Relaxed surfaces of Ir (Fm-3m)

Miller indices refer to the conventional cell with roughly a = 3.8 Å. A slab's termination, or an adsorbate's site, needn't be the most stable one. Unless it was free, the lattice is the bulk crystal's, which may come from another functional.

A (111) slab (Ir7), relaxed in PBEsol:
7
Lattice="2.7084 0 0 -1.3542 2.3455 0 0 0 27.5883" pbc="T T F"
Ir 0 0 7.212
Ir 0 1.564 9.377
Ir 1.354 0.782 11.576
Ir 0 0 13.794
Ir 0 1.564 16.013
Ir 1.354 0.782 18.211
Ir 0 0 20.377

A (221) slab (Ir24), relaxed in PBEsol:
24
Lattice="2.7084 0 0 0 8.1252 0 0 0 29.0026" pbc="T T F"
Ir 0 0.099 7.295
Ir 1.354 2.268 7.875
Ir 0 4.478 8.486
Ir 1.354 6.743 9.006
Ir 0 0.905 9.75
Ir 1.354 3.179 10.383
Ir 0 5.431 10.978
Ir 1.354 7.671 11.618
Ir 0 1.811 12.261
Ir 1.354 4.06 12.916
Ir 0 6.309 13.535
Ir 1.354 0.445 14.168
Ir 0 2.715 14.834
Ir 1.354 4.976 15.467
Ir 0 7.225 16.086
Ir 1.354 1.349 16.742
Ir 0 3.614 17.385
Ir 1.354 5.854 18.025
Ir 0 8.106 18.62
Ir 1.354 2.255 19.253
Ir 0 4.542 19.996
Ir 1.354 6.807 20.517
Ir 0 0.892 21.127
Ir 1.354 3.061 21.708

A (100) slab (Ir8), relaxed in PBEsol:
8
Lattice="2.7084 0 0 0 2.7084 0 0 0 27.7258" pbc="T T F"
Ir 0 0 7.252
Ir 1.354 1.354 9.06
Ir 0 0 10.994
Ir 1.354 1.354 12.909
Ir 0 0 14.817
Ir 1.354 1.354 16.732
Ir 0 0 18.666
Ir 1.354 1.354 20.474

A (221) slab (Ir48), relaxed in PBEsol:
48
Lattice="2.7084 0 0 0 16.2503 0 0 0 29.6409" pbc="T T F"
Ir 0 0.112 7.304
Ir 1.354 2.282 7.885
Ir 1.354 10.463 7.93
Ir 0 4.498 8.504
Ir 0 12.629 8.497
Ir 1.354 14.866 9.012
Ir 1.354 6.737 9.119
Ir 0 8.981 9.642
Ir 0 0.916 9.755
Ir 1.354 3.178 10.397
Ir 1.354 11.29 10.376
Ir 0 5.422 11.004
Ir 0 13.572 10.994
Ir 1.354 7.682 11.618
Ir 1.354 15.802 11.62
Ir 0 9.932 12.246
Ir 0 1.81 12.27
Ir 1.354 4.069 12.921
Ir 1.354 12.186 12.894
Ir 0 6.315 13.549
Ir 0 14.436 13.543
Ir 1.354 0.447 14.173
Ir 1.354 8.565 14.169
Ir 0 2.71 14.848
Ir 0 10.832 14.793
Ir 1.354 4.977 15.472
Ir 1.354 13.095 15.468
Ir 0 7.227 16.092
Ir 0 15.356 16.097
Ir 1.354 1.356 16.747
Ir 1.354 9.473 16.72
Ir 0 3.609 17.395
Ir 0 11.732 17.371
Ir 1.354 5.86 18.023
Ir 1.354 13.99 18.021
Ir 0 8.12 18.637
Ir 0 16.221 18.646
Ir 1.354 10.364 19.244
Ir 1.354 2.252 19.265
Ir 0 12.626 19.886
Ir 0 4.561 19.999
Ir 1.354 6.805 20.522
Ir 1.354 14.926 20.629
Ir 0 0.913 21.144
Ir 0 9.044 21.137
Ir 1.354 3.079 21.711
Ir 1.354 11.26 21.756
Ir 0 13.43 22.337

A (211) slab (Ir20), relaxed in PBEsol:
20
Lattice="2.7084 0 0 0 6.6342 0 0 0 29.175" pbc="T T F"
Ir 0 6.544 7.311
Ir 1.354 4.417 8.021
Ir 0 2.222 8.669
Ir 1.354 0.019 9.53
Ir 0 4.406 10.321
Ir 1.354 2.209 11.048
Ir 0 0.011 11.848
Ir 1.354 4.432 12.629
Ir 0 2.212 13.407
Ir 1.354 0 14.205
Ir 0 4.423 14.97
Ir 1.354 2.211 15.768
Ir 0 6.625 16.546
Ir 1.354 4.412 17.327
Ir 0 2.214 18.127
Ir 1.354 0.017 18.854
Ir 0 4.404 19.645
Ir 1.354 2.201 20.506
Ir 0 0.005 21.154
Ir 1.354 4.513 21.864

A (331) slab (Ir18), relaxed in PBEsol:
18
Lattice="2.7084 0 0 1.3542 5.9028 0 0 0 29.2582" pbc="T T F"
Ir 2.708 0.062 7.308
Ir 1.354 2.153 8.102
Ir 2.708 4.315 8.854
Ir 2.708 0.629 9.834
Ir 1.354 2.822 10.69
Ir 2.708 4.974 11.541
Ir 2.708 1.239 12.43
Ir 1.354 3.407 13.315
Ir 2.708 5.591 14.174
Ir 2.708 1.865 15.084
Ir 1.354 4.05 15.943
Ir 1.354 0.315 16.828
Ir 2.708 2.482 17.717
Ir 1.354 4.634 18.569
Ir 1.354 0.925 19.425
Ir 2.708 3.141 20.405
Ir 1.354 5.304 21.156
Ir 1.354 1.491 21.95

A (110) slab (Ir24), relaxed in PBEsol:
24
Lattice="2.7084 0 0 0 7.6605 0 0 0 30.5703" pbc="T T F"
Ir 0 0 7.337
Ir 1.354 1.883 8.562
Ir 1.354 5.778 8.562
Ir 0 3.83 9.792
Ir 0 0 9.931
Ir 1.354 1.918 11.238
Ir 1.354 5.743 11.238
Ir 0 0 12.585
Ir 0 3.83 12.556
Ir 1.354 1.91 13.928
Ir 1.354 5.751 13.928
Ir 0 0 15.31
Ir 0 3.83 15.261
Ir 1.354 1.92 16.642
Ir 1.354 5.74 16.642
Ir 0 0 18.014
Ir 0 3.83 17.985
Ir 1.354 1.913 19.332
Ir 1.354 5.748 19.332
Ir 0 3.83 20.64
Ir 0 0 20.778
Ir 1.354 1.948 22.008
Ir 1.354 5.713 22.008
Ir 0 3.83 23.233

A (311) slab (Ir26), relaxed in PBEsol:
26
Lattice="2.7084 0 0 0 8.9827 0 0 0 29.3332" pbc="T T F"
Ir 0 8.93 7.338
Ir 0 2.409 8.409
Ir 1.354 6.949 8.395
Ir 0 4.884 9.382
Ir 1.354 0.422 9.516
Ir 1.354 2.878 10.613
Ir 0 7.35 10.67
Ir 1.354 5.299 11.74
Ir 0 0.824 11.803
Ir 0 3.265 12.918
Ir 1.354 7.762 12.95
Ir 1.354 1.229 14.107
Ir 0 5.712 14.057
Ir 1.354 3.67 15.226
Ir 0 8.171 15.276
Ir 0 1.634 16.415
Ir 1.354 6.12 16.383
Ir 0 4.076 17.531
Ir 1.354 8.583 17.593
Ir 1.354 2.022 18.72
Ir 0 6.532 18.663
Ir 1.354 4.478 19.817
Ir 0 0.015 19.952
Ir 0 2.491 20.924
Ir 1.354 6.934 20.938
Ir 0 4.952 21.995

A (511) slab (Ir21), relaxed in PBEsol:
21
Lattice="2.7084 0 0 -1.3542 7.0366 0 0 0 29.0626" pbc="T T F"
Ir 1.354 7.034 7.334
Ir 0 2.581 8.004
Ir 0 5.179 8.562
Ir 1.354 0.806 9.415
Ir 1.354 3.424 10.104
Ir 1.354 5.987 10.828
Ir 0 1.564 11.596
Ir 0 4.163 12.32
Ir 0 6.766 13.039
Ir 1.354 2.348 13.811
Ir 1.354 4.952 14.531
Ir 0 0.519 15.252
Ir 0 3.137 16.024
Ir 0 5.741 16.742
Ir 1.354 1.303 17.467
Ir 1.354 3.916 18.234
Ir 1.354 6.48 18.958
Ir 0 2.061 19.647
Ir 0 4.724 20.501
Ir 1.354 0.286 21.059
Ir 1.354 2.869 21.729

A (311) slab (Ir13), relaxed in PBEsol:
13
Lattice="2.7084 0 0 -1.3542 4.4914 0 0 0 28.1783" pbc="T T F"
Ir 1.354 4.442 7.338
Ir 0.001 2.423 8.239
Ir 1.354 0.435 9.511
Ir 1.355 2.86 10.619
Ir -0.001 0.818 11.775
Ir 0 3.269 12.928
Ir 1.354 1.225 14.089
Ir 1.354 3.673 15.25
Ir 0.001 1.632 16.403
Ir 0 4.081 17.559
Ir 1.354 2.015 18.667
Ir -0.001 0.027 19.939
Ir 0 2.499 20.841

A (531) slab (Ir48), relaxed in PBEsol:
48
Lattice="4.6911 0 0 1.5637 9.2509 0 0 0 29.8583" pbc="T T F"
Ir 1.653 9.249 7.38
Ir 1.577 2.079 7.94
Ir 2.4 6.793 7.975
Ir 3.978 8.839 8.387
Ir 3.095 4.275 8.532
Ir 3.902 1.769 9.086
Ir 4.712 6.334 9.059
Ir 0.766 3.849 9.684
Ir 1.552 8.451 9.814
Ir 1.572 1.306 10.412
Ir 2.33 5.925 10.423
Ir 3.12 3.434 11.048
Ir 3.913 8.046 11.06
Ir 3.909 0.92 11.697
Ir 4.688 5.542 11.693
Ir 0.779 3.032 12.323
Ir 1.571 7.652 12.343
Ir 1.566 0.524 12.971
Ir 2.345 5.154 12.991
Ir 3.123 2.651 13.626
Ir 3.909 7.272 13.645
Ir 3.91 0.134 14.276
Ir 4.691 4.757 14.267
Ir 0.783 2.251 14.901
Ir 1.563 6.868 14.957
Ir 2.346 4.362 15.592
Ir 3.126 8.985 15.582
Ir 3.128 1.847 16.213
Ir 3.914 6.467 16.232
Ir 4.692 3.964 16.867
Ir 5.47 8.595 16.887
Ir 0.774 1.467 17.515
Ir 1.567 6.087 17.535
Ir 2.349 3.577 18.165
Ir 3.128 8.198 18.161
Ir 3.124 1.073 18.798
Ir 3.917 5.685 18.81
Ir 4.707 3.194 19.435
Ir 5.464 7.813 19.446
Ir 0.793 0.668 20.045
Ir 1.579 5.269 20.174
Ir 2.324 2.784 20.799
Ir 3.135 7.35 20.772
Ir 3.942 4.844 21.326
Ir 3.059 0.28 21.471
Ir 4.637 2.326 21.883
Ir 5.46 7.04 21.919
Ir 2.257 9.12 22.478

A (310) slab (Ir52), relaxed in PBEsol:
52
Lattice="7.1657 0 0 3.071 6.4743 0 0 0 30.066" pbc="T T F"
Ir 0.006 0.004 7.393
Ir 7.679 2.541 7.903
Ir 5.587 5.849 7.903
Ir 8.164 5.164 8.38
Ir 3.053 1.931 8.483
Ir 5.595 1.331 8.947
Ir 3.601 4.485 8.947
Ir 6.14 3.883 9.536
Ir 1.038 0.656 9.64
Ir 8.714 3.278 10.195
Ir 6.696 6.468 10.195
Ir 4.114 2.602 10.795
Ir 9.22 5.831 10.792
Ir 6.651 1.947 11.397
Ir 4.609 5.175 11.397
Ir 2.056 1.3 11.997
Ir 7.163 4.53 12.005
Ir 4.615 0.641 12.606
Ir 2.557 3.895 12.606
Ir 0.002 0.002 13.224
Ir 5.112 3.233 13.217
Ir 7.677 2.584 13.819
Ir 5.625 5.829 13.819
Ir 3.076 1.946 14.433
Ir 8.184 5.176 14.425
Ir 5.632 1.292 15.033
Ir 3.581 4.535 15.033
Ir 1.029 0.651 15.641
Ir 6.137 3.881 15.633
Ir 8.702 3.243 16.247
Ir 6.659 6.472 16.247
Ir 4.101 2.594 16.848
Ir 9.211 5.825 16.842
Ir 6.656 1.932 17.46
Ir 4.598 5.186 17.46
Ir 2.05 1.297 18.061
Ir 7.157 4.526 18.069
Ir 4.604 0.652 18.669
Ir 2.562 3.88 18.669
Ir 5.099 3.225 19.271
Ir 10.23 6.47 19.274
Ir 7.665 2.549 19.871
Ir 5.588 5.833 19.871
Ir 8.175 5.17 20.426
Ir 3.073 1.943 20.53
Ir 5.613 1.342 21.119
Ir 3.618 4.496 21.119
Ir 6.16 3.896 21.583
Ir 1.049 0.663 21.686
Ir 8.699 3.286 22.163
Ir 6.697 6.452 22.163
Ir 9.207 5.823 22.673

A (210) slab (Ir36), relaxed in PBEsol:
36
Lattice="4.6911 0 0 -1.5637 6.993 0 0 0 29.7364" pbc="T T F"
Ir 4.661 0.004 7.401
Ir 2.32 0.991 8.099
Ir -0.808 4.6 8.17
Ir -0.022 2.156 8.831
Ir 1.541 5.549 8.823
Ir 2.328 3.14 9.679
Ir -0.759 6.651 9.784
Ir 3.147 0.707 10.616
Ir 0.027 4.171 10.612
Ir 0.784 1.75 11.436
Ir 2.355 5.231 11.434
Ir 3.122 2.791 12.291
Ir 0.011 6.296 12.298
Ir 3.907 0.346 13.163
Ir 0.783 3.849 13.167
Ir 1.557 1.397 14.005
Ir 3.127 4.899 13.996
Ir 3.903 2.448 14.849
Ir 0.788 5.943 14.887
Ir 0.007 0.002 15.732
Ir 1.564 3.492 15.741
Ir 2.347 1.052 16.573
Ir -0.783 4.543 16.569
Ir -0.011 2.095 17.438
Ir 1.569 5.601 17.445
Ir 2.336 3.16 18.302
Ir -0.784 6.641 18.301
Ir 3.107 0.691 19.121
Ir -0.027 4.22 19.125
Ir 0.759 1.741 19.952
Ir 2.363 5.252 20.058
Ir 3.15 2.842 20.914
Ir 0.022 6.235 20.905
Ir 3.934 0.408 21.637
Ir 0.808 3.792 21.566
Ir 1.594 1.394 22.336

A (531) slab (Ir24), relaxed in PBEsol:
24
Lattice="4.6911 0 0 -0.7818 4.6255 0 0 0 29.2108" pbc="T T F"
Ir 4.659 0.054 7.357
Ir 2.327 1.164 7.896
Ir 0.002 2.41 8.393
Ir 2.321 3.544 9.082
Ir 0.795 0.122 9.774
Ir 3.147 1.327 10.412
Ir 0.787 2.507 11.049
Ir 3.137 3.697 11.692
Ir 1.573 0.271 12.325
Ir 3.904 1.45 12.988
Ir 1.561 2.64 13.633
Ir 3.91 3.837 14.262
Ir 2.344 0.392 14.948
Ir 0.003 1.589 15.577
Ir 2.351 2.779 16.223
Ir -0.009 3.958 16.886
Ir 3.117 0.532 17.519
Ir 0.777 1.722 18.162
Ir 3.108 2.902 18.799
Ir 0.768 4.107 19.437
Ir 3.934 0.685 20.129
Ir 1.562 1.819 20.818
Ir 3.928 3.065 21.315
Ir 1.596 4.175 21.854

A (110) slab (Ir12), relaxed in PBEsol:
12
Lattice="2.7084 0 0 0 3.8302 0 0 0 29.2161" pbc="T T F"
Ir 0 0 7.296
Ir 1.354 1.915 8.468
Ir 0 0 9.894
Ir 1.354 1.915 11.231
Ir 0 0 12.568
Ir 1.354 1.915 13.922
Ir 0 0 15.294
Ir 1.354 1.915 16.648
Ir 0 0 17.985
Ir 1.354 1.915 19.322
Ir 0 0 20.748
Ir 1.354 1.915 21.92
